Relaxed structures from a DFT study of the etch step (*N)2(*NH)Si(OH) + HF(g) + HF(g) → (*N)2SiF(OH)···*NH2 + HF(g) (HF adding across the Si-N back bond (to *NH), with a second HF as the proton's relay) on β-Si3N4(0001) with 6.0 OH and 6.0 NH per nm²

They can include metastable forms, forms that only their symmetry keeps from distorting, and reference structures, such as a clean host or a free molecule. Many lattices were held, and may come from another functional. Learned potentials proposed many of the starting structures, and made any amorphous part.

A slab (2 F, 38 H, 60 N, 9 O and 45 Si atoms), relaxed in r2SCAN+rVV10 with the first 60 atoms held:
154
Lattice="13.1581 0 0 -6.5791 11.3953 0 0 0 25" pbc="T T F"
H 10.907 0.976 6
H 6.859 1.361 6
H 1.971 1.461 6
H 4.328 4.775 6
H 0.28 5.159 6
H 8.55 5.26 6
H -2.251 8.573 6
H 6.859 8.958 6
H 1.971 9.058 6
H 4.546 1.866 6.36
H -0.657 2.727 6.36
H 9.269 3.005 6.359
H -2.033 5.664 6.36
H 5.922 6.525 6.36
H 2.689 6.803 6.359
H 4.546 9.463 6.36
H -0.657 10.323 6.36
H -3.89 10.602 6.359
N 8.772 0 7.197
Si 10.487 0.212 7.197
Si 7.731 1.379 7.197
Si 1.52 2.207 7.197
N -0.203 2.392 7.197
N 4.609 2.426 7.197
N 8.752 2.779 7.197
N 2.193 3.798 7.197
Si 3.908 4.011 7.197
Si 1.152 5.177 7.197
Si 8.099 6.006 7.197
N -1.97 6.225 7.197
N 6.376 6.191 7.197
N 2.173 6.577 7.197
N -4.386 7.597 7.197
Si -2.672 7.809 7.197
Si 7.731 8.975 7.197
Si 1.52 9.804 7.197
N -0.203 9.989 7.197
N 4.609 10.023 7.197
N -4.406 10.375 7.197
N 4.386 0 8.649
N 10.985 1.02 8.649
N 1.97 1.372 8.649
N 6.783 1.406 8.649
Si 5.059 1.591 8.649
Si -1.152 2.42 8.649
Si 9.251 3.586 8.649
N -2.193 3.799 8.649
N 4.406 4.818 8.649
N 0.203 5.205 8.649
N 8.549 5.171 8.649
Si -1.52 5.389 8.649
Si 5.427 6.218 8.649
Si 2.672 7.384 8.649
N 4.386 7.597 8.649
N -2.173 8.617 8.649
N 1.97 8.969 8.649
N 6.782 9.003 8.649
Si 5.059 9.188 8.649
Si -1.152 10.017 8.649
Si -3.908 11.183 8.649
Si 10.486 0.198 10.097
Si 7.738 1.389 10.095
Si 1.511 2.212 10.096
N -0.217 2.392 10.101
N 4.615 2.411 10.098
N 8.763 2.789 10.097
N 2.194 3.804 10.118
Si 3.916 3.999 10.098
Si 1.162 5.192 10.094
Si 8.086 6.008 10.097
N -1.968 6.202 10.102
N 6.36 6.196 10.099
N 2.189 6.59 10.099
N -4.384 7.597 10.117
Si -2.664 7.794 10.099
Si 7.741 8.988 10.098
Si 1.501 9.805 10.095
N -0.223 9.992 10.1
N 4.616 10.007 10.103
N -4.395 10.391 10.1
N 2.188 11.392 10.109
N 10.972 0.998 11.548
N 1.982 1.395 11.54
N 6.795 1.428 11.543
N 4.421 4.797 11.547
N 0.217 5.23 11.547
N 8.528 5.171 11.546
N 1.942 8.969 11.543
N 6.802 9.015 11.548
Si 5.076 1.586 11.56
Si -1.161 2.387 11.565
Si 9.245 3.596 11.561
Si -1.507 5.372 11.561
Si 5.418 6.21 11.563
Si 2.671 7.407 11.558
N -2.154 8.58 11.552
Si 5.086 9.193 11.571
Si -1.167 9.999 11.566
Si -3.915 11.204 11.566
N 10.966 3.786 11.661
N 4.39 7.604 11.667
N -2.192 11.393 11.662
N -0.139 2.369 12.934
Si 10.463 0.228 13.019
Si 7.727 1.353 13.007
Si 1.549 2.214 13.008
N 4.573 2.448 12.967
N 8.752 2.729 12.967
Si 3.902 4.024 13.014
Si 1.169 5.153 12.987
Si 8.117 6.011 13.012
N -1.998 6.224 12.989
N 6.415 6.216 12.969
N 2.184 6.531 12.96
Si -2.681 7.816 13.023
Si 7.742 8.951 13.012
Si 1.533 9.811 13.007
N -0.171 10.005 12.972
N 4.584 10.055 12.986
N -4.417 10.331 12.952
N 2.201 3.804 13.139
N -4.377 7.586 13.135
N 2.183 11.387 13.105
H 4.119 1.826 13.638
H 9.514 2.648 13.642
H -2.53 5.608 13.61
H 2.955 6.438 13.624
H 6.118 6.937 13.63
H 4.111 9.43 13.641
H -0.472 10.722 13.635
H -3.719 10.356 13.693
H -0.621 2.648 13.781
H -0.628 5.761 14.111
H 8.449 4.232 14.25
O 10.837 1.137 14.314
O 6.752 1.305 14.316
O 2.116 1.453 14.338
H 6.034 1.956 14.26
O 4.349 4.895 14.32
O 0.172 5.21 14.311
H 5.267 5.209 14.252
O 8.649 5.181 14.314
H 1.873 8.04 14.254
O -2.219 8.668 14.331
O 6.767 8.891 14.322
H -1.305 8.99 14.252
O 2.071 8.989 14.312
H 6.053 9.548 14.273
H 1.663 0.64 14.588
H 11.613 0.948 14.872
H -0.018 4.179 15.307
F -0.177 0.956 15.916
F -0.238 3.451 15.948
H -0.065 1.902 15.996

A slab (2 F, 38 H, 60 N, 9 O and 45 Si atoms), relaxed in r2SCAN+rVV10 with the first 60 atoms held:
154
Lattice="13.1581 0 0 -6.5791 11.3953 0 0 0 25" pbc="T T F"
H 10.907 0.976 6
H 6.859 1.361 6
H 1.971 1.461 6
H 4.328 4.775 6
H 0.28 5.159 6
H 8.55 5.26 6
H -2.251 8.573 6
H 6.859 8.958 6
H 1.971 9.058 6
H 4.546 1.866 6.36
H -0.657 2.727 6.36
H 9.269 3.005 6.359
H -2.033 5.664 6.36
H 5.922 6.525 6.36
H 2.689 6.803 6.359
H 4.546 9.463 6.36
H -0.657 10.323 6.36
H -3.89 10.602 6.359
N 8.772 0 7.197
Si 10.487 0.212 7.197
Si 7.731 1.379 7.197
Si 1.52 2.207 7.197
N -0.203 2.392 7.197
N 4.609 2.426 7.197
N 8.752 2.779 7.197
N 2.193 3.798 7.197
Si 3.908 4.011 7.197
Si 1.152 5.177 7.197
Si 8.099 6.006 7.197
N -1.97 6.225 7.197
N 6.376 6.191 7.197
N 2.173 6.577 7.197
N -4.386 7.597 7.197
Si -2.672 7.809 7.197
Si 7.731 8.975 7.197
Si 1.52 9.804 7.197
N -0.203 9.989 7.197
N 4.609 10.023 7.197
N -4.406 10.375 7.197
N 4.386 0 8.649
N 10.985 1.02 8.649
N 1.97 1.372 8.649
N 6.783 1.406 8.649
Si 5.059 1.591 8.649
Si -1.152 2.42 8.649
Si 9.251 3.586 8.649
N -2.193 3.799 8.649
N 4.406 4.818 8.649
N 0.203 5.205 8.649
N 8.549 5.171 8.649
Si -1.52 5.389 8.649
Si 5.427 6.218 8.649
Si 2.672 7.384 8.649
N 4.386 7.597 8.649
N -2.173 8.617 8.649
N 1.97 8.969 8.649
N 6.782 9.003 8.649
Si 5.059 9.188 8.649
Si -1.152 10.017 8.649
Si -3.908 11.183 8.649
N 8.773 -0.001 10.117
Si 10.492 0.197 10.096
Si 7.745 1.393 10.097
Si 1.505 2.209 10.09
N -0.219 2.394 10.096
N 4.617 2.41 10.1
N 8.766 2.795 10.102
N 2.196 3.795 10.123
Si 3.917 3.998 10.098
Si 1.16 5.185 10.101
Si 8.084 6.007 10.1
N -1.961 6.214 10.1
N 6.358 6.196 10.098
N 2.184 6.587 10.101
N 8.768 7.597 10.114
Si -2.67 7.8 10.096
Si 7.738 8.987 10.098
Si 1.505 9.806 10.098
N -0.22 9.994 10.098
N 4.612 10.004 10.098
N -4.394 10.389 10.099
N 10.998 0.993 11.546
N 1.945 1.37 11.542
N 6.806 1.426 11.548
N 4.418 4.796 11.548
N -2.199 8.623 11.536
N 1.944 8.971 11.547
N 6.798 9.039 11.55
Si 5.09 1.591 11.56
Si -1.172 2.409 11.553
Si 9.247 3.614 11.568
N 0.224 5.2 11.556
N 8.525 5.181 11.551
Si -1.5 5.396 11.568
Si 5.421 6.207 11.565
Si 2.663 7.4 11.566
Si 5.075 9.185 11.563
Si -1.166 10.002 11.56
Si -3.903 11.196 11.558
N 4.391 0.007 11.664
N -2.19 3.802 11.653
N 4.384 7.596 11.663
N -1.983 6.291 12.928
Si 10.47 0.224 13.014
Si 7.738 1.361 13.015
Si 1.528 2.231 12.976
N -0.169 2.423 12.957
N 4.585 2.454 12.962
N 8.756 2.738 12.968
Si 3.903 4.025 13.014
Si 1.144 5.156 13.019
Si 8.134 6.024 13.026
N 6.422 6.226 12.962
N 2.176 6.524 12.973
Si -2.687 7.825 13.009
Si 7.726 8.967 13.019
Si 1.535 9.814 13.013
N -0.165 10.012 12.961
N 4.565 10.041 12.969
N -4.4 10.357 12.992
N -4.388 7.617 13.132
N 2.195 11.394 13.135
N 2.205 3.791 13.156
H 9.514 2.672 13.649
H -0.475 3.153 13.604
H 2.946 6.439 13.639
H 6.112 6.932 13.632
H 4.093 9.421 13.63
H -3.595 10.189 13.604
H -0.482 10.707 13.639
H 4.187 1.824 13.655
H -1.881 5.793 13.807
H 1.907 0.365 14.112
H 11.846 1.407 14.235
H 6.008 9.565 14.238
O 10.93 1.093 14.316
O 2.007 1.336 14.289
O 6.769 1.309 14.329
H 6.087 1.997 14.322
H 8.417 4.26 14.291
O 4.351 4.893 14.32
O 0.118 5.094 14.29
H 5.269 5.208 14.254
O 8.607 5.208 14.349
H 1.847 8.044 14.271
O -2.255 8.706 14.316
O 6.745 8.937 14.321
H -1.319 8.959 14.294
O 2.063 8.99 14.319
H 0.569 4.91 15.141
H 2.518 1.956 15.539
F 2.902 2.474 16.275
H 2.158 3.816 16.399
F 1.613 4.602 16.438
